Relaxed structures: P4/mbm Nb3B2(100) on Pm-3m RuAl(110)

3 cells of Nb3B2(100) on 5 of RuAl(110), with [01-1] along [1-1-2]; the film is strained by +4.0% and −1.4% in the plane and −0.2% along its normal. The learned potential PET-MAD placed the film on the substrate, for up to three pairs of terminations. DFT then relaxed up to 6 Å on each side of the interface, with the rest of the substrate held and the rest of the film rigid, and the same atoms of each slab alone.

The interface (30 Al, 24 B, 36 Nb and 30 Ru atoms), relaxed in r2SCAN+rVV10:
120
Lattice="-5.9573 4.2124 0 -2.9786 -8.4249 0 0 0 38.4" pbc="T T F"
Ru -2.975 -6.321 7.373
Al -7.444 -4.215 7.407
Al -4.465 -4.215 7.407
Ru -5.954 -2.109 7.373
Ru -2.975 -2.109 7.373
Al -7.443 -0.003 7.407
Al -4.465 -0.003 7.407
Al -1.486 -0.003 7.407
Ru -5.954 2.103 7.373
Ru -2.975 2.103 7.373
Al -4.466 -6.323 9.445
Al -7.445 -2.11 9.445
Al -4.466 -2.11 9.445
Al -1.487 -2.11 9.445
Al -4.466 2.102 9.445
Ru -5.955 -4.217 9.479
Ru -2.977 -4.217 9.479
Ru -5.955 -0.004 9.479
Ru -2.977 -0.004 9.479
Ru -5.955 4.208 9.479
Ru -2.977 -6.32 11.548
Ru -5.956 -2.108 11.548
Ru -2.977 -2.108 11.548
Ru -5.956 2.105 11.548
Ru -2.977 2.105 11.548
Al -7.445 -4.214 11.564
Al -4.467 -4.214 11.564
Al -7.445 -0.002 11.564
Al -4.467 -0.002 11.564
Al -1.488 -0.002 11.564
Al -4.45 -2.105 13.634
Ru -5.975 0.001 13.64
Al -4.467 -6.322 13.666
Ru -5.958 -4.217 13.684
Ru -2.981 -4.229 13.668
Al -7.45 -2.114 13.651
Al -1.484 -2.106 13.656
Ru -2.968 0.008 13.668
Al -4.476 2.104 13.663
Ru -5.954 4.209 13.667
Ru -5.919 -2.112 15.733
Al -4.521 0.02 15.668
Ru -2.966 -6.352 15.775
Ru -5.976 -6.295 15.796
Al -7.439 -4.207 15.821
Al -4.452 -4.242 15.795
Al -1.501 -4.221 15.763
Ru -2.958 -2.132 15.76
Al -1.493 -0.008 15.783
Ru -5.971 2.133 15.799
Al -4.467 -6.418 17.705
Al -4.408 -2.218 17.707
Al -7.279 -2.074 17.67
Ru -3.229 0.008 17.843
Al -4.491 2.26 17.833
Al -1.597 -2.038 17.852
Ru -6.027 0.166 18.003
Ru -2.96 -4.357 18.118
Ru -2.994 -8.41 18.15
Ru -5.837 -4.199 18.299
B -4.532 -5.529 19.634
B -7.426 -0.268 19.576
B -4.501 0.946 19.568
Nb -8.274 -2.508 20.049
Nb -2.144 0.252 19.984
Nb -5.173 -1.207 20.085
Nb -6.74 -5.161 20.685
Nb -6.617 1.815 20.667
Nb -3.723 -3.715 20.751
B -3.024 -1.543 21.338
B -6.069 -2.938 21.376
B -0.081 -0.147 21.352
Nb -4.249 -6.348 21.9
Nb -7.213 -0.766 21.896
Nb -4.207 0.636 21.896
B -5.423 -4.163 22.51
B -2.392 -2.757 22.519
B -5.408 2.851 22.518
Nb -1.759 -0.484 23.04
Nb -7.734 -3.289 23.052
Nb -4.74 -1.872 23.062
Nb -6.236 -6.077 23.861
Nb -3.253 -4.66 23.859
Nb -6.225 0.948 23.86
B -3.912 -6.961 24.34
B -6.891 -1.347 24.343
B -3.907 0.055 24.34
Nb -5.702 -3.569 24.996
Nb -2.723 -2.165 24.996
Nb -5.702 3.452 24.996
B -4.517 -5.789 25.651
B -7.495 -0.172 25.651
B -4.517 1.232 25.651
Nb -8.16 -2.465 26.08
Nb -5.181 -1.061 26.08
Nb -2.203 0.343 26.08
Nb -6.665 -5.274 26.974
Nb -3.686 -3.87 26.974
Nb -6.665 1.747 26.974
B -5.993 -2.994 27.39
B -3.014 -1.59 27.39
B -5.993 4.026 27.39
Nb -4.218 -6.364 28.091
Nb -7.197 -0.747 28.091
Nb -4.218 0.657 28.091
B -5.377 -4.204 28.771
B -2.398 -2.8 28.771
B -5.377 2.817 28.771
Nb -7.677 -3.326 29.15
Nb -4.698 -1.922 29.15
Nb -1.72 -0.517 29.15
Nb -6.213 -6.117 30.018
Nb -3.234 -4.713 30.018
Nb -6.213 0.903 30.018
B -3.798 -7.092 30.285
B -6.777 -1.475 30.285
B -3.798 -0.071 30.285
Nb -5.741 -3.438 31.088
Nb -2.762 -2.034 31.088
Nb -5.741 3.582 31.088

The strained slab of P4/mbm Nb3B2(100) alone (24 B and 36 Nb atoms), relaxed in r2SCAN+rVV10:
60
Lattice="-5.9573 4.2124 0 -2.9786 -8.4249 0 0 0 25.6" pbc="T T F"
B -4.565 -5.784 7.122
B -1.586 -4.38 7.122
B -4.565 1.237 7.122
Nb -2.346 -6.535 7.349
Nb -5.325 -0.918 7.349
Nb -2.346 0.486 7.349
Nb -6.692 -5.212 8.086
Nb -3.714 -3.808 8.086
Nb -6.692 1.809 8.086
B -6.071 -2.899 8.599
B -3.093 -1.494 8.599
B -0.114 -0.09 8.599
Nb -4.234 -6.369 9.313
Nb -7.212 -0.752 9.313
Nb -4.234 0.652 9.313
B -5.423 -4.134 9.841
B -2.444 -2.73 9.841
B -5.423 2.886 9.841
Nb -7.729 -3.287 10.378
Nb -4.751 -1.883 10.378
Nb -1.772 -0.479 10.378
Nb -6.26 -6.041 11.24
Nb -3.281 -4.636 11.24
Nb -6.26 0.98 11.24
B -3.921 -6.956 11.71
B -6.9 -1.34 11.71
B -3.921 0.064 11.71
Nb -5.719 -3.557 12.354
Nb -2.74 -2.153 12.354
Nb -5.719 3.464 12.354
B -4.534 -5.777 13.009
B -1.555 -4.373 13.009
B -4.534 1.244 13.009
Nb -8.177 -2.453 13.437
Nb -5.198 -1.049 13.437
Nb -2.22 0.355 13.437
Nb -6.681 -5.262 14.332
Nb -3.703 -3.858 14.332
Nb -6.681 1.759 14.332
B -6.01 -2.982 14.747
B -3.031 -1.578 14.747
B -6.01 4.038 14.747
Nb -4.235 -6.352 15.448
Nb -7.214 -0.735 15.448
Nb -4.235 0.669 15.448
B -5.394 -4.192 16.129
B -2.415 -2.788 16.129
B -5.394 2.829 16.129
Nb -7.694 -3.314 16.508
Nb -4.715 -1.909 16.508
Nb -1.736 -0.505 16.508
Nb -6.229 -6.105 17.375
Nb -3.251 -4.701 17.375
Nb -6.229 0.915 17.375
B -3.815 -7.08 17.642
B -6.793 -1.463 17.642
B -3.815 -0.059 17.642
Nb -5.757 -3.426 18.446
Nb -2.779 -2.022 18.446
Nb -5.757 3.595 18.446

The interface (30 Al, 24 B, 36 Nb and 30 Ru atoms), relaxed in r2SCAN+rVV10:
120
Lattice="-5.9573 4.2124 0 -2.9786 -8.4249 0 0 0 38.4" pbc="T T F"
Ru -2.975 -6.321 7.431
Ru -5.954 -2.109 7.431
Ru -2.975 -2.109 7.431
Ru -5.954 2.103 7.431
Ru -2.975 2.103 7.431
Al -7.444 -4.215 7.464
Al -4.465 -4.215 7.464
Al -7.443 -0.003 7.464
Al -4.465 -0.003 7.464
Al -1.486 -0.003 7.464
Al -4.466 -6.323 9.503
Ru -5.955 -4.217 9.537
Ru -2.977 -4.217 9.537
Al -7.445 -2.11 9.503
Al -4.466 -2.11 9.503
Al -1.487 -2.11 9.503
Ru -5.955 -0.004 9.537
Ru -2.977 -0.004 9.537
Al -4.466 2.102 9.503
Ru -5.955 4.208 9.537
Ru -2.977 -6.32 11.606
Al -7.445 -4.214 11.622
Al -4.467 -4.214 11.622
Ru -5.956 -2.108 11.606
Ru -2.977 -2.108 11.606
Al -7.445 -0.002 11.622
Al -4.467 -0.002 11.622
Al -1.488 -0.002 11.622
Ru -5.956 2.105 11.606
Ru -2.977 2.105 11.606
Al -1.479 -2.086 13.65
Ru -2.974 -8.372 13.706
Ru -2.988 -4.231 13.688
Al -4.532 -2.09 13.684
Ru -5.959 0.032 13.693
Ru -2.976 0.018 13.716
Al -4.434 2.135 13.744
Al -4.511 -6.295 13.788
Ru -5.963 -4.198 13.762
Al -7.425 -2.089 13.758
Ru -3.011 -2.076 15.68
Al -7.433 0.019 15.721
Al -4.47 0.032 15.733
Al -7.487 -4.185 15.833
Al -4.417 -4.201 15.812
Al -1.487 0.126 15.769
Ru -6.005 2.143 15.768
Ru -2.976 -6.283 15.908
Ru -5.942 -2.043 15.938
Ru -3.04 2.141 16.107
Al -1.691 -1.698 17.584
Al -4.247 -1.997 17.827
Ru -5.893 -4.059 17.924
Al -4.992 1.549 17.916
Ru -2.637 -4.061 17.993
Al -7.562 -2.17 17.959
Al -4.332 -6.223 18.056
Ru -5.886 4.085 18.154
Ru -5.884 -0.705 19.155
Ru -2.936 0.542 19.157
Nb -7.134 -5.264 19.904
Nb -4.221 -3.979 19.928
Nb -1.209 -2.465 19.985
B -1.94 -4.673 20.258
B -4.924 0.934 20.29
B -4.964 -6.145 20.392
Nb -0.783 0.156 20.744
Nb -6.715 -2.67 20.794
Nb -3.752 -1.304 20.838
B -5.547 -4.946 21.639
B -2.56 -3.522 21.601
B -5.495 2.117 21.582
Nb -3.197 -5.85 22.037
Nb -6.178 -0.222 22.048
Nb -3.22 1.168 22.068
Nb -7.682 -4.399 22.875
Nb -4.703 -3.014 22.881
Nb -1.721 -1.601 22.894
B -7.009 -2.133 23.304
B -4.033 -0.739 23.324
B -1.048 0.667 23.31
Nb -5.218 -5.526 24.009
Nb -2.24 -4.12 24.003
Nb -5.22 1.503 24
B -6.403 -3.319 24.622
B -3.417 -1.915 24.631
B -0.437 -0.507 24.618
Nb -2.753 -6.646 25.095
Nb -5.732 -1.029 25.095
Nb -2.753 0.375 25.095
Nb -7.221 -5.242 25.975
Nb -4.243 -3.838 25.975
Nb -1.264 -2.434 25.975
B -4.903 -6.132 26.421
B -1.925 -4.728 26.421
B -4.903 0.889 26.421
Nb -6.702 -2.726 27.062
Nb -3.724 -1.322 27.062
Nb -0.745 0.082 27.062
B -5.513 -4.956 27.735
B -2.534 -3.552 27.735
B -5.513 2.064 27.735
Nb -3.197 -5.827 28.174
Nb -6.176 -0.21 28.174
Nb -3.197 1.194 28.174
Nb -7.681 -4.427 29.021
Nb -4.702 -3.023 29.021
Nb -1.723 -1.619 29.021
B -7.057 -2.064 29.414
B -4.078 -0.66 29.414
B -1.099 0.744 29.414
Nb -5.192 -5.539 30.273
Nb -2.213 -4.135 30.273
Nb -5.192 1.482 30.273
B -6.469 -3.22 30.604
B -3.49 -1.816 30.604
B -0.512 -0.412 30.604
Nb -2.677 -6.778 31.087
Nb -5.656 -1.162 31.087
Nb -2.677 0.242 31.087

The strained slab of P4/mbm Nb3B2(100) alone (24 B and 36 Nb atoms), relaxed in r2SCAN+rVV10:
60
Lattice="-5.9573 4.2124 0 -2.9786 -8.4249 0 0 0 25.6" pbc="T T F"
Nb -7.251 -5.123 7.246
Nb -4.272 -3.719 7.246
Nb -1.294 -2.315 7.246
B -5.075 -5.771 7.719
B -2.097 -4.366 7.719
B -5.075 1.25 7.719
Nb -6.805 -2.468 8.055
Nb -3.827 -1.064 8.055
Nb -0.848 0.34 8.054
B -5.68 -4.62 8.914
B -2.702 -3.216 8.914
B -5.68 2.4 8.914
Nb -3.273 -5.646 9.296
Nb -6.252 -0.03 9.296
Nb -3.273 1.374 9.296
Nb -7.76 -4.194 10.154
Nb -4.782 -2.79 10.154
Nb -1.803 -1.386 10.154
B -4.098 -7.558 10.581
B -7.077 -1.941 10.581
B -4.098 -0.537 10.581
Nb -5.294 -5.325 11.267
Nb -2.316 -3.921 11.267
Nb -5.294 1.696 11.267
B -6.475 -3.114 11.9
B -3.497 -1.71 11.9
B -0.518 -0.306 11.9
Nb -2.831 -6.443 12.362
Nb -5.809 -0.826 12.362
Nb -2.831 0.578 12.362
Nb -7.299 -5.039 13.242
Nb -4.321 -3.635 13.242
Nb -1.342 -2.23 13.242
B -4.981 -5.929 13.687
B -2.002 -4.525 13.687
B -4.981 1.092 13.687
Nb -6.78 -2.523 14.329
Nb -3.801 -1.119 14.329
Nb -0.823 0.285 14.329
B -5.59 -4.753 15.001
B -2.612 -3.349 15.001
B -5.59 2.268 15.001
Nb -3.275 -5.623 15.441
Nb -6.253 -0.007 15.441
Nb -3.275 1.397 15.441
Nb -7.758 -4.224 16.288
Nb -4.779 -2.82 16.288
Nb -1.801 -1.416 16.288
B -4.156 -7.477 16.681
B -7.134 -1.861 16.681
B -4.156 -0.457 16.681
Nb -5.269 -5.335 17.539
Nb -2.291 -3.931 17.539
Nb -5.269 1.685 17.539
B -6.546 -3.017 17.87
B -3.568 -1.612 17.87
B -0.589 -0.208 17.87
Nb -2.755 -6.575 18.353
Nb -5.734 -0.959 18.353
Nb -2.755 0.445 18.353

The interface (30 Al, 24 B, 36 Nb and 30 Ru atoms), relaxed in r2SCAN+rVV10:
120
Lattice="-5.9573 4.2124 0 -2.9786 -8.4249 0 0 0 38.4" pbc="T T F"
Ru -2.975 -6.321 7.381
Al -7.444 -4.215 7.414
Al -4.465 -4.215 7.414
Ru -5.954 -2.109 7.381
Ru -2.975 -2.109 7.381
Al -7.443 -0.003 7.414
Al -4.465 -0.003 7.414
Al -1.486 -0.003 7.414
Ru -5.954 2.103 7.381
Ru -2.975 2.103 7.381
Al -4.466 -6.323 9.453
Ru -5.955 -4.217 9.486
Ru -2.977 -4.217 9.486
Al -7.445 -2.11 9.453
Al -4.466 -2.11 9.453
Al -1.487 -2.11 9.453
Ru -5.955 -0.004 9.486
Ru -2.977 -0.004 9.486
Al -4.466 2.102 9.453
Ru -5.955 4.208 9.486
Ru -2.977 -6.32 11.556
Al -7.445 -4.214 11.572
Al -4.467 -4.214 11.572
Ru -5.956 -2.108 11.556
Ru -2.977 -2.108 11.556
Al -7.445 -0.002 11.572
Al -4.467 -0.002 11.572
Al -1.488 -0.002 11.572
Ru -5.956 2.105 11.556
Ru -2.977 2.105 11.556
Ru -3.004 -4.213 13.63
Al -7.428 -2.115 13.625
Al -4.484 -6.337 13.658
Ru -5.946 -4.221 13.655
Al -4.436 -2.101 13.675
Al -1.518 -2.104 13.69
Ru -5.947 -0.004 13.656
Ru -2.976 0.002 13.692
Al -4.453 2.098 13.663
Ru -5.961 4.193 13.683
Al -1.574 -4.183 15.593
Ru -2.942 -6.339 15.708
Al -7.405 -4.285 15.734
Al -4.485 -4.22 15.742
Ru -5.925 -2.158 15.753
Al -4.477 -0.027 15.775
Al -1.482 -0.016 15.802
Ru -5.939 2.092 15.785
Ru -2.99 -2.07 15.935
Ru -2.976 2.068 15.854
Al -4.253 -6.096 17.628
Al -7.41 -2.414 17.623
Ru -6.318 -0.141 17.702
Al -4.539 2.024 17.833
Al -1.199 -2.051 17.899
Ru -3.038 -3.92 18.001
Al -4.834 -2.235 18.058
Ru -6.093 -4.435 18.381
Ru -3.057 -8.153 18.806
Ru -2.946 -0.891 19.027
Nb -2.379 -5.44 19.737
Nb -2.483 1.492 19.718
Nb -5.308 0.095 19.75
B -7.19 -3.456 20.181
B -1.252 -0.563 20.42
B -4.143 -1.918 20.504
Nb -4.833 -4.291 20.706
Nb -4.838 2.72 20.749
Nb -1.868 -2.893 20.792
Nb -3.382 -7.105 21.687
Nb -6.341 -1.494 21.724
Nb -3.362 -0.058 21.782
B -5.671 -6.192 22.088
B -2.69 -4.828 22.1
B -5.681 0.81 22.128
Nb -6.849 -4.018 22.72
Nb -3.871 -2.631 22.774
Nb -0.886 -1.217 22.755
B -8.049 -1.803 23.43
B -2.069 1.028 23.437
B -5.074 -0.378 23.456
Nb -4.406 -5.108 23.873
Nb -1.429 -3.712 23.88
Nb -4.404 1.929 23.873
Nb -2.908 -7.92 24.751
Nb -5.895 -2.309 24.757
Nb -2.915 -0.897 24.756
B -6.557 -4.593 25.209
B -3.578 -3.189 25.209
B -6.557 2.428 25.209
Nb -2.392 -5.405 25.864
Nb -5.37 0.212 25.864
Nb -2.392 1.616 25.864
B -7.167 -3.409 26.482
B -4.188 -2.005 26.482
B -1.21 -0.601 26.482
Nb -4.836 -4.322 26.966
Nb -1.857 -2.918 26.966
Nb -4.836 2.699 26.966
Nb -3.368 -7.094 27.82
Nb -6.346 -1.477 27.82
Nb -3.368 -0.073 27.82
B -5.67 -6.228 28.324
B -2.692 -4.823 28.324
B -5.67 0.793 28.324
Nb -6.849 -4.01 28.885
Nb -3.87 -2.606 28.885
Nb -0.892 -1.202 28.885
B -8.018 -1.828 29.562
B -5.039 -0.424 29.562
B -2.061 0.98 29.562
Nb -4.396 -5.149 30.103
Nb -1.417 -3.745 30.103
Nb -4.396 1.872 30.103
Nb -8.775 -3.808 30.836
Nb -5.796 -2.403 30.836
Nb -2.817 -0.999 30.836
B -6.544 -4.554 31.063
B -3.566 -3.15 31.063
B -6.544 2.467 31.063

The strained slab of P4/mbm Nb3B2(100) alone (24 B and 36 Nb atoms), relaxed in r2SCAN+rVV10:
60
Lattice="-5.9573 4.2124 0 -2.9786 -8.4249 0 0 0 25.6" pbc="T T F"
Nb -2.356 -5.606 7.129
Nb -5.334 0.01 7.129
Nb -2.356 1.414 7.129
B -7.253 -3.349 7.909
B -4.274 -1.945 7.909
B -1.296 -0.541 7.909
Nb -4.855 -4.287 8.169
Nb -1.877 -2.883 8.169
Nb -4.855 2.734 8.169
Nb -3.401 -7.078 9.073
Nb -6.38 -1.461 9.073
Nb -3.401 -0.057 9.073
B -5.703 -6.203 9.437
B -2.724 -4.799 9.437
B -5.703 0.818 9.437
Nb -6.853 -4.053 10.143
Nb -3.874 -2.648 10.143
Nb -0.895 -1.244 10.143
B -8.062 -1.792 10.829
B -5.084 -0.388 10.829
B -2.105 1.016 10.829
Nb -4.418 -5.127 11.252
Nb -1.44 -3.723 11.252
Nb -4.418 1.893 11.252
Nb -2.929 -7.929 12.131
Nb -5.908 -2.312 12.131
Nb -2.929 -0.908 12.131
B -6.571 -4.605 12.593
B -3.593 -3.201 12.593
B -6.571 2.416 12.593
Nb -2.406 -5.417 13.248
Nb -5.385 0.2 13.248
Nb -2.406 1.604 13.248
B -7.181 -3.421 13.866
B -4.203 -2.017 13.866
B -1.224 -0.613 13.866
Nb -4.85 -4.334 14.35
Nb -1.872 -2.93 14.35
Nb -4.85 2.687 14.35
Nb -3.382 -7.106 15.204
Nb -6.36 -1.489 15.204
Nb -3.382 -0.085 15.204
B -5.684 -6.24 15.708
B -2.706 -4.835 15.708
B -5.684 0.781 15.708
Nb -6.863 -4.022 16.269
Nb -3.885 -2.618 16.269
Nb -0.906 -1.214 16.269
B -8.032 -1.84 16.946
B -5.054 -0.436 16.946
B -2.075 0.969 16.946
Nb -4.41 -5.161 17.487
Nb -1.431 -3.757 17.487
Nb -4.41 1.86 17.487
Nb -8.789 -3.819 18.22
Nb -5.81 -2.415 18.22
Nb -2.832 -1.011 18.22
B -6.559 -4.566 18.447
B -3.58 -3.162 18.447
B -6.559 2.455 18.447
